Relaxed point defects in Zn2GaO2N (Cmc21)

Each is one defect in a periodic cell, named by the atoms that it adds and removes. Nearby atoms may have rearranged, and its site needn't be the most stable one. Unless it was free, the lattice is the bulk crystal's, which may come from another functional.

One interstitial F atom (FGa12N12O24Zn24, charge +1), loosely relaxed in HSE06:
73
Lattice="-9.6069 0 0 -4.8034 8.3851 0 0 0 -10.4584" pbc="T T T"
O -6.381 1.884 -10.036
O -3.328 1.83 -9.865
O -11.169 4.609 -9.883
O -8.095 4.612 -9.876
O -12.865 7.432 -9.856
O -6.351 7.433 -9.874
N -9.657 1.926 -9.77
N -4.82 4.741 -9.758
N -9.619 7.51 -9.747
Zn -6.542 2.267 -8.19
Zn -3.473 1.864 -7.867
Ga -9.944 1.999 -7.939
Zn -11.218 4.586 -7.86
Zn -8.137 4.662 -7.855
Ga -4.805 4.807 -7.881
Ga -9.588 7.395 -7.88
Zn -12.729 7.374 -7.847
Zn -6.331 7.455 -7.843
O -1.78 0.993 -7.272
O -3.339 3.748 -7.269
O -8.033 6.54 -7.258
O -6.362 3.886 -7.243
O -11.087 6.441 -7.242
N -4.756 6.525 -7.152
O -6.383 0.742 -7.129
F -8.696 0.819 -7.142
N -9.646 3.648 -7.145
N -4.873 0.713 -7.024
Ga -9.61 3.641 -5.257
Ga -4.775 6.489 -5.271
Zn -1.531 0.954 -5.234
Zn -3.256 3.746 -5.226
Zn -6.328 3.764 -5.199
Zn -11.124 6.514 -5.213
Zn -8.029 6.531 -5.219
Ga -4.783 0.841 -5.115
Zn -7.951 0.957 -5.136
O -8.073 4.601 -4.674
O -6.325 7.423 -4.658
O -3.25 1.825 -4.637
O -6.281 1.861 -4.578
O -11.143 4.592 -4.645
O -12.831 7.413 -4.648
N -9.57 1.899 -4.548
N -4.779 4.751 -4.544
N -9.581 7.466 -4.491
Ga -9.611 1.923 -2.666
Ga -4.788 4.753 -2.668
Zn -3.263 1.842 -2.605
Zn -6.353 1.852 -2.552
Zn -11.169 4.623 -2.62
Zn -8.082 4.636 -2.649
Zn -12.854 7.426 -2.619
Zn -6.348 7.431 -2.625
Ga -9.599 7.482 -2.619
O -6.34 3.799 -2.085
O -8.081 0.965 -2.036
O -1.542 0.973 -2.045
O -3.282 3.761 -2.034
O -11.145 6.544 -2.02
O -8.054 6.541 -2.019
N -4.802 0.846 -1.918
N -9.614 3.658 -1.929
N -4.799 6.477 -1.906
Ga -4.823 0.848 -0.051
Ga -9.631 3.667 -0.057
Zn -6.359 3.864 -0.112
Zn -8.124 0.937 -0.029
Zn -1.603 0.952 -0.037
Zn -3.287 3.758 -0.017
Zn -11.16 6.531 -0.01
Zn -8.057 6.55 -0.002
Ga -4.805 6.486 -0.027

One interstitial F atom (FGa12N12O24Zn24, atomic moments summing to 0.8 μB), loosely relaxed in HSE06:
73
Lattice="-9.6069 0 0 -4.8034 8.3851 0 0 0 -10.4584" pbc="T T T"
Zn -6.3 3.781 -10.428
Ga -4.77 6.468 -10.448
Zn -8.016 6.561 -10.436
O -6.32 1.847 -9.871
O -8.024 4.639 -9.871
O -11.071 4.699 -9.924
O -12.836 7.426 -9.865
O -6.311 7.451 -9.859
N -9.536 1.913 -9.779
N -9.576 7.525 -9.75
N -4.734 4.718 -9.724
F -2.333 2.545 -8.98
Ga -9.632 1.932 -7.89
Zn -11.187 4.6 -7.874
Ga -9.592 7.536 -7.867
Zn -6.341 1.861 -7.831
Zn -8.063 4.638 -7.848
Ga -4.772 4.745 -7.835
Zn -12.848 7.444 -7.837
Zn -6.34 7.46 -7.824
Zn -3.213 1.896 -7.415
O -8.053 0.985 -7.278
O -6.327 3.784 -7.265
O -11.123 6.567 -7.28
O -8.059 6.57 -7.274
N -9.609 3.674 -7.153
N -4.804 0.88 -7.104
O -1.463 0.932 -7.118
O -3.288 3.878 -7.052
N -4.797 6.49 -7.136
Zn -8.043 0.956 -5.264
Ga -9.586 3.675 -5.276
Zn -11.148 6.535 -5.266
Zn -8.023 6.543 -5.254
Ga -4.791 6.474 -5.261
Ga -4.804 0.866 -5.21
Zn -6.332 3.777 -5.247
Zn -1.496 0.954 -5.111
Zn -3.239 3.792 -5.066
O -6.332 1.849 -4.657
O -3.265 1.817 -4.582
O -11.097 4.642 -4.619
O -8.052 4.633 -4.646
O -12.853 7.422 -4.647
O -6.33 7.407 -4.624
N -9.589 7.491 -4.557
N -9.541 1.955 -4.523
N -4.827 4.758 -4.494
Zn -6.391 1.938 -2.662
Ga -9.545 1.951 -2.652
Ga -9.566 7.433 -2.695
Zn -11.103 4.644 -2.599
Zn -8.031 4.645 -2.619
Ga -4.785 4.772 -2.626
Zn -12.841 7.437 -2.62
Zn -6.307 7.426 -2.608
Zn -3.224 1.855 -2.502
O -1.445 0.955 -2.119
O -3.234 3.834 -2.096
N -4.912 0.819 -2.014
O -8.011 0.975 -2.038
O -6.306 3.796 -1.999
O -11.112 6.577 -2.036
O -8.035 6.568 -2.019
N -9.56 3.674 -1.898
N -4.77 6.487 -1.868
O -3.362 1.719 -0.39
Ga -4.933 0.799 -0.092
Zn -1.495 0.977 -0.056
Zn -8.029 0.947 -0.009
Ga -9.568 3.672 -0.014
Zn -3.196 3.765 -0.026
Zn -11.127 6.561 -0.004

One interstitial F atom (FGa12N12O24Zn24, charge -1), relaxed in HSE06:
73
Lattice="-9.6069 0 0 -4.8034 8.3851 0 0 0 -10.4584" pbc="T T T"
Zn -1.519 0.994 -10.444
Zn -6.302 3.749 -10.443
Zn -3.174 3.724 -10.413
O -3.325 1.75 -10.046
O -11.072 4.736 -10.002
O -6.313 1.826 -9.894
O -8.024 4.629 -9.889
O -12.851 7.413 -9.881
O -6.32 7.423 -9.88
N -9.485 1.897 -9.816
N -9.593 7.518 -9.78
N -4.747 4.712 -9.741
F -1.818 2.833 -8.657
Zn -6.365 1.852 -7.861
Ga -9.664 1.976 -7.913
Zn -8.048 4.648 -7.86
Ga -4.793 4.744 -7.853
Zn -12.877 7.458 -7.851
Ga -9.602 7.535 -7.904
Zn -3.266 1.857 -7.822
Zn -11.159 4.651 -7.808
Zn -6.349 7.439 -7.847
O -8.073 0.988 -7.283
O -6.335 3.778 -7.27
O -11.142 6.59 -7.279
O -8.071 6.572 -7.279
N -4.802 0.887 -7.161
O -1.486 0.895 -7.179
N -9.545 3.701 -7.099
O -3.348 3.85 -7.102
N -4.81 6.481 -7.135
Ga -4.786 0.88 -5.277
Zn -8.061 0.966 -5.275
Zn -6.329 3.768 -5.251
Zn -11.146 6.541 -5.253
Zn -8.034 6.545 -5.253
Ga -4.804 6.463 -5.259
Zn -1.522 0.957 -5.206
Ga -9.577 3.675 -5.24
Zn -3.25 3.764 -5.149
O -6.334 1.839 -4.688
O -12.866 7.421 -4.669
O -3.26 1.818 -4.625
O -11.119 4.637 -4.622
O -8.038 4.637 -4.625
O -6.334 7.413 -4.62
N -9.589 7.515 -4.578
N -9.58 1.933 -4.518
N -4.812 4.741 -4.492
Zn -6.357 1.854 -2.666
Ga -9.6 7.51 -2.702
Zn -3.254 1.833 -2.583
Ga -9.587 1.93 -2.643
Zn -11.137 4.63 -2.586
Zn -8.038 4.639 -2.608
Ga -4.791 4.728 -2.619
Zn -12.867 7.423 -2.647
Zn -6.341 7.433 -2.597
O -8.048 0.953 -2.075
O -11.138 6.574 -2.089
N -4.838 0.852 -1.982
O -1.517 0.974 -2.044
O -6.321 3.761 -2.02
O -3.254 3.763 -2.034
O -8.069 6.567 -2.041
N -9.578 3.663 -1.918
N -4.793 6.466 -1.891
Ga -4.825 0.841 -0.102
Zn -11.132 6.589 -0.057
Zn -7.992 0.933 -0.045
Ga -9.58 3.666 -0.03
Ga -4.78 6.454 -0.01
Zn -8.04 6.553 -0.001

One interstitial F atom (FGa12N12O24Zn24, charge +3, atomic moments summing to 1.6 μB), loosely relaxed in HSE06:
73
Lattice="-9.6069 0 0 -4.8034 8.3851 0 0 0 -10.4584" pbc="T T T"
O -6.412 1.844 -10.046
O -3.331 1.829 -9.893
O -11.177 4.627 -9.865
O -8.107 4.626 -9.862
O -12.901 7.42 -9.888
O -6.37 7.431 -9.884
N -9.638 1.939 -9.769
N -4.848 4.729 -9.755
N -9.637 7.515 -9.811
Zn -6.789 2.304 -8.275
Zn -3.131 1.978 -7.972
Ga -9.598 7.177 -8.022
Ga -9.822 2.011 -7.93
Zn -11.236 4.615 -7.853
Ga -4.86 4.756 -7.883
Zn -12.875 7.277 -7.93
Zn -6.355 7.44 -7.881
Zn -8.128 4.666 -7.847
F -8.234 1 -7.318
O -1.616 0.975 -7.265
O -3.349 3.753 -7.261
O -11.152 6.547 -7.268
O -8.067 6.553 -7.255
O -5.805 0.914 -7.182
N -9.66 3.685 -7.152
O -6.405 3.818 -7.241
N -4.828 6.487 -7.148
N -4.585 0.738 -7.023
Ga -9.631 3.678 -5.263
Ga -4.823 6.477 -5.266
Zn -1.547 0.951 -5.211
Zn -6.375 3.783 -5.193
Zn -3.271 3.793 -5.212
Zn -11.172 6.545 -5.205
Zn -8.046 6.549 -5.197
Zn -8.053 0.951 -4.982
Ga -4.774 0.906 -4.782
O -11.159 4.635 -4.669
O -8.102 4.63 -4.677
O -12.879 7.421 -4.667
O -6.353 7.436 -4.662
O -6.34 1.852 -4.615
O -3.243 1.873 -4.617
N -9.626 1.943 -4.545
N -4.819 4.742 -4.549
N -9.615 7.485 -4.508
Ga -9.656 1.951 -2.656
Zn -8.105 4.636 -2.653
Ga -4.823 4.746 -2.674
Zn -11.188 4.63 -2.636
Zn -12.896 7.406 -2.619
Zn -6.37 7.436 -2.63
Ga -9.627 7.452 -2.603
Zn -6.41 1.874 -2.517
Zn -3.234 1.883 -2.535
O -8.12 0.961 -2.083
O -6.371 3.795 -2.085
N -4.821 0.86 -1.977
O -1.554 0.971 -2.034
O -3.299 3.787 -2.032
O -11.181 6.548 -2.045
O -8.077 6.544 -2.043
N -9.64 3.679 -1.927
N -4.837 6.466 -1.922
Zn -8.163 0.913 -0.091
Ga -4.835 0.865 -0.09
Ga -9.64 3.684 -0.059
Zn -6.38 3.861 -0.123
Zn -11.206 6.527 -0.056
Zn -8.05 6.543 -0.052
Ga -4.844 6.462 -0.053
Zn -1.573 0.944 -0.04
Zn -3.298 3.795 -0.029

One interstitial F atom (FGa12N12O24Zn24, charge +2, atomic moments summing to 0.8 μB), loosely relaxed in HSE06:
73
Lattice="-9.6069 0 0 -4.8034 8.3851 0 0 0 -10.4584" pbc="T T T"
O -6.419 1.859 -10.012
O -11.182 4.607 -9.872
O -8.107 4.606 -9.872
O -12.882 7.419 -9.875
O -6.361 7.42 -9.876
O -3.351 1.815 -9.829
N -9.663 1.922 -9.769
N -9.624 7.491 -9.767
N -4.842 4.727 -9.749
Zn -6.71 2.314 -8.206
Zn -3.298 1.899 -7.858
Ga -9.878 1.991 -7.93
Zn -11.224 4.595 -7.854
Zn -8.143 4.652 -7.857
Ga -4.832 4.78 -7.874
Zn -12.785 7.303 -7.896
Ga -9.551 7.288 -7.925
Zn -6.335 7.427 -7.862
O -6.043 0.785 -7.279
F -8.391 0.954 -7.257
O -1.677 0.964 -7.251
O -3.345 3.747 -7.251
O -11.106 6.475 -7.252
O -6.386 3.868 -7.223
O -8.011 6.503 -7.249
N -9.656 3.653 -7.144
N -4.774 6.509 -7.144
N -4.729 0.633 -7.047
Ga -9.622 3.661 -5.255
Ga -4.793 6.481 -5.262
Zn -1.54 0.946 -5.205
Zn -6.357 3.783 -5.185
Zn -3.256 3.784 -5.206
Zn -11.137 6.535 -5.211
Zn -8.032 6.536 -5.208
Ga -4.758 0.899 -5.024
Zn -8.029 0.952 -5.025
O -8.093 4.616 -4.662
O -12.849 7.419 -4.653
O -6.333 7.425 -4.651
O -6.314 1.846 -4.637
O -3.239 1.862 -4.617
O -11.145 4.623 -4.647
N -9.611 1.926 -4.532
N -4.8 4.747 -4.535
N -9.588 7.502 -4.519
Ga -4.807 4.745 -2.66
Ga -9.644 1.936 -2.645
Zn -6.375 1.857 -2.554
Zn -3.261 1.858 -2.563
Zn -11.183 4.63 -2.615
Zn -8.099 4.636 -2.64
Zn -12.871 7.412 -2.608
Zn -6.36 7.431 -2.617
Ga -9.611 7.491 -2.624
O -8.099 0.965 -2.066
O -6.359 3.788 -2.085
O -1.558 0.969 -2.026
O -3.293 3.769 -2.02
O -8.073 6.548 -2.038
O -11.153 6.553 -2.037
N -4.819 0.86 -1.921
N -9.633 3.668 -1.923
N -4.817 6.47 -1.91
Zn -8.154 0.92 -0.062
Ga -9.644 3.667 -0.054
Zn -6.374 3.847 -0.114
Ga -4.847 0.842 -0.042
Zn -1.609 0.941 -0.02
Zn -3.3 3.758 -0.004
Zn -11.173 6.521 -0.029
Zn -8.059 6.537 -0.031
Ga -4.825 6.465 -0.036
